Relaxed structures: R32 Ni3S2(21-31) on R-3m SrZrN2(10-14)

2 cells of Ni3S2(21-31) on 3 of SrZrN2(10-14), with [1-10-1] along [3-2-1-1]; the film is strained by +1.8% and −3.2% in the plane and +1.2% along its normal. The learned potential PET-MAD placed the film on the substrate, for up to three pairs of terminations. DFT then relaxed up to 6 Å on each side of the interface, with the rest of the substrate held and the rest of the film rigid, and the same atoms of each slab alone.

The interface (60 N, 42 Ni, 28 S, 30 Sr and 30 Zr atoms), relaxed in r2SCAN+rVV10:
190
Lattice="3.3697 7.0762 0 -6.7395 7.0762 0 0 0 50.4" pbc="T T F"
Sr -5.055 6.736 6.749
Sr -1.685 6.736 6.749
Sr 1.685 6.736 6.749
N -0.008 1.75 6.971
N -3.377 8.826 6.971
N -0.008 8.826 6.971
Zr -1.683 3.191 7.18
N -3.376 4.767 7.189
N -0.006 4.767 7.189
Zr -5.053 10.267 7.18
Zr -1.683 10.267 7.18
N -3.376 11.843 7.189
N -1.687 3.311 9.26
N -5.057 10.387 9.26
N -1.687 10.387 9.26
Sr 0.001 1.275 9.421
Zr -3.371 4.92 9.382
Zr -0.001 4.92 9.382
Sr -3.368 8.351 9.421
Sr 0.001 8.351 9.421
Zr -3.371 11.996 9.382
N -5.056 6.377 9.545
N -1.687 6.377 9.545
N 1.683 6.377 9.545
N -3.37 4.934 11.675
N 0 4.934 11.675
N -3.37 12.01 11.675
Sr -1.685 2.919 11.837
Zr -5.055 6.458 11.837
Zr -1.685 6.457 11.837
Zr 1.685 6.457 11.837
Sr -5.055 9.995 11.837
Sr -1.685 9.995 11.837
N 0 0.905 11.998
N -3.37 7.981 11.998
N 0 7.981 11.998
N -5.055 6.538 14.113
N -1.685 6.538 14.113
N 1.685 6.538 14.113
Zr 0 0.986 14.274
Sr -3.37 4.524 14.274
Sr 0 4.524 14.274
Zr -3.37 8.062 14.274
Zr 0 8.062 14.274
Sr -3.37 11.6 14.274
N -1.685 2.51 14.436
N -5.055 9.586 14.436
N -1.685 9.586 14.436
N 0 1.067 16.55
N -3.37 8.143 16.55
N 0 8.143 16.55
Zr -1.685 2.591 16.712
Sr -5.055 6.129 16.712
Sr -1.685 6.129 16.712
Sr 1.685 6.129 16.712
Zr -5.055 9.667 16.712
Zr -1.685 9.667 16.712
N -3.37 4.115 16.873
N 0 4.115 16.873
N -3.37 11.191 16.873
N -1.685 2.671 18.988
N -5.055 9.748 18.988
N -1.685 9.748 18.988
Sr 0 0.657 19.149
Zr -3.37 4.195 19.149
Zr 0 4.195 19.149
Sr -3.37 7.734 19.149
Sr 0 7.734 19.149
Zr -3.37 11.272 19.149
N -5.055 5.719 19.311
N -1.685 5.719 19.311
N 1.685 5.719 19.311
N -3.37 4.276 21.425
N 0 4.276 21.425
N -3.37 11.352 21.425
Sr -1.685 2.262 21.587
Zr -5.055 5.8 21.587
Zr -1.685 5.8 21.587
Zr 1.685 5.8 21.587
Sr -5.055 9.338 21.587
Sr -1.685 9.338 21.587
N 0 0.248 21.748
N -3.37 7.324 21.748
N 0 7.324 21.748
N -5.055 5.881 23.863
N -1.685 5.881 23.863
N 1.685 5.881 23.863
Zr 0 0.329 24.024
Sr -3.37 3.867 24.024
Sr 0 3.867 24.024
Zr -3.37 7.405 24.024
Zr 0 7.405 24.024
Sr -3.37 10.943 24.024
N -1.685 1.853 24.185
N -5.055 8.929 24.185
N -1.685 8.929 24.185
N -0.008 0.403 26.3
N -3.366 7.489 26.293
N 0.007 7.491 26.269
Zr -1.708 1.864 26.479
Sr -5.039 5.51 26.453
Sr -1.675 5.53 26.492
Sr 1.669 5.532 26.512
Zr -1.675 8.939 26.489
Zr -5.045 8.957 26.484
N 0 3.48 26.629
N -3.373 10.536 26.599
N 0.017 10.526 26.619
N -5.087 9.087 28.622
N -1.69 2.003 28.68
Zr -0.02 3.55 28.717
Zr -3.342 3.552 28.735
N -1.673 9.076 28.65
Zr -3.336 10.638 28.719
N -1.694 12.042 28.844
N -1.683 4.987 28.904
N 1.667 5.021 29.025
Sr -0.024 0.057 29.099
Sr -3.349 7.139 29.187
Sr -0.017 7.103 29.476
S -3.507 10.075 31.384
S -5.171 6.645 31.467
S -0.19 10.747 31.984
Ni 2.026 4.61 32.074
S -1.874 7.227 32.084
Ni -2.225 11.7 32.096
Ni 0.401 1.119 32.29
Ni -3.877 8.177 32.305
Ni -3.462 5.773 32.569
Ni -1.764 9.362 32.558
S 0.014 4.512 32.91
S 1.714 8.089 32.902
Ni 1.158 6.17 33.822
Ni 0.345 9.625 33.842
Ni -0.531 2.629 33.931
Ni -1.341 6.052 33.868
S -3.53 12.268 33.902
S -5.186 8.763 34.055
Ni 1.563 3.82 34.437
Ni -0.126 0.232 34.489
S -3.401 5.915 34.822
S -1.709 9.471 34.809
S -1.807 3.051 35.694
S -0.108 6.584 35.667
Ni -4.723 7.471 35.739
Ni -2.207 7.542 35.743
Ni -3.041 11.032 35.698
Ni -0.524 11.078 35.75
Ni -1.756 5.18 36.198
Ni -0.075 8.715 36.187
S -0.056 0.258 36.669
S 1.641 3.809 36.653
Ni -1.338 1.834 37.524
Ni 0.347 5.372 37.524
S -3.481 7.998 37.524
S -1.796 11.537 37.524
Ni -5.573 8.955 37.557
Ni -3.889 12.493 37.557
Ni -5.127 6.586 38.023
Ni -3.443 10.124 38.023
S -1.747 5.229 38.421
S -0.062 8.767 38.421
S -0.123 2.288 39.319
Ni -2.222 3.288 39.343
S 1.562 5.826 39.319
Ni -0.537 6.826 39.343
Ni -2.995 6.858 39.349
Ni -1.31 10.396 39.349
Ni -0.129 4.436 39.87
Ni 1.556 7.974 39.87
S -5.014 6.623 40.234
S -3.329 10.161 40.234
Ni 0.325 0.952 41.028
Ni 2.009 4.49 41.028
S -3.369 3.701 41.232
S -1.684 7.24 41.232
Ni -3.851 8.306 41.355
Ni -2.166 11.844 41.355
Ni -1.35 2.865 41.639
Ni -3.377 5.86 41.553
Ni 0.335 6.403 41.639
Ni -1.692 9.398 41.553
S 0.116 4.344 42.199
S 1.801 7.882 42.199
Ni 0.882 2.492 42.792
Ni 2.567 6.03 42.792
Ni -5.236 6.917 42.897
Ni -3.551 10.455 42.897
S -4.178 8.57 43.658
S -2.493 12.108 43.658

The strained slab of R32 Ni3S2(21-31) alone (42 Ni and 28 S atoms), relaxed in r2SCAN+rVV10:
70
Lattice="3.3697 7.0762 0 -6.7395 7.0762 0 0 0 25.6" pbc="T T F"
S -5.152 6.641 6.62
S -3.467 10.18 6.62
S -1.887 7.263 7.426
S -0.202 10.801 7.426
Ni -3.904 8.223 7.484
Ni -2.22 11.761 7.484
Ni 0.384 1.027 7.604
Ni 2.069 4.565 7.604
Ni -3.476 5.855 7.881
Ni -1.791 9.393 7.881
S 0.024 4.514 8.31
S 1.709 8.052 8.31
Ni -1.366 6.081 9.217
Ni 0.319 9.619 9.217
Ni -0.524 2.603 9.268
Ni 1.161 6.142 9.268
S -5.18 8.732 9.322
S -3.495 12.27 9.322
Ni -0.116 0.236 9.852
Ni 1.569 3.775 9.852
S -3.407 5.926 10.158
S -1.723 9.464 10.158
S -1.806 3.045 11.048
S -0.121 6.583 11.048
Ni -4.711 7.484 11.079
Ni -2.207 7.54 11.108
Ni -3.026 11.022 11.079
Ni -0.522 11.078 11.108
Ni -1.763 5.176 11.558
Ni -0.078 8.714 11.558
S -0.035 0.259 12.03
S 1.65 3.797 12.03
Ni -1.326 1.828 12.888
Ni 0.359 5.366 12.888
S -3.469 7.993 12.887
Ni -5.562 8.949 12.921
S -1.784 11.531 12.887
Ni -3.877 12.487 12.921
Ni -5.116 6.58 13.387
Ni -3.431 10.118 13.387
S -1.735 5.223 13.785
S -0.05 8.761 13.785
S -0.112 2.282 14.683
Ni -2.21 3.282 14.707
S 1.573 5.82 14.683
Ni -0.525 6.821 14.707
Ni -2.983 6.852 14.713
Ni -1.299 10.39 14.713
Ni -0.117 4.43 15.233
Ni 1.568 7.968 15.233
S -5.002 6.617 15.598
S -3.318 10.155 15.598
Ni 0.336 0.946 16.392
Ni 2.021 4.484 16.392
S -3.357 3.696 16.596
S -1.672 7.234 16.596
Ni -3.839 8.301 16.719
Ni -2.154 11.838 16.719
Ni -3.365 5.854 16.917
Ni -1.68 9.392 16.917
Ni -1.338 2.86 17.003
Ni 0.347 6.398 17.003
S 0.128 4.339 17.563
S 1.812 7.877 17.563
Ni 0.894 2.486 18.156
Ni 2.579 6.024 18.156
Ni -5.224 6.912 18.261
Ni -3.539 10.45 18.261
S -4.166 8.564 19.022
S -2.481 12.102 19.022
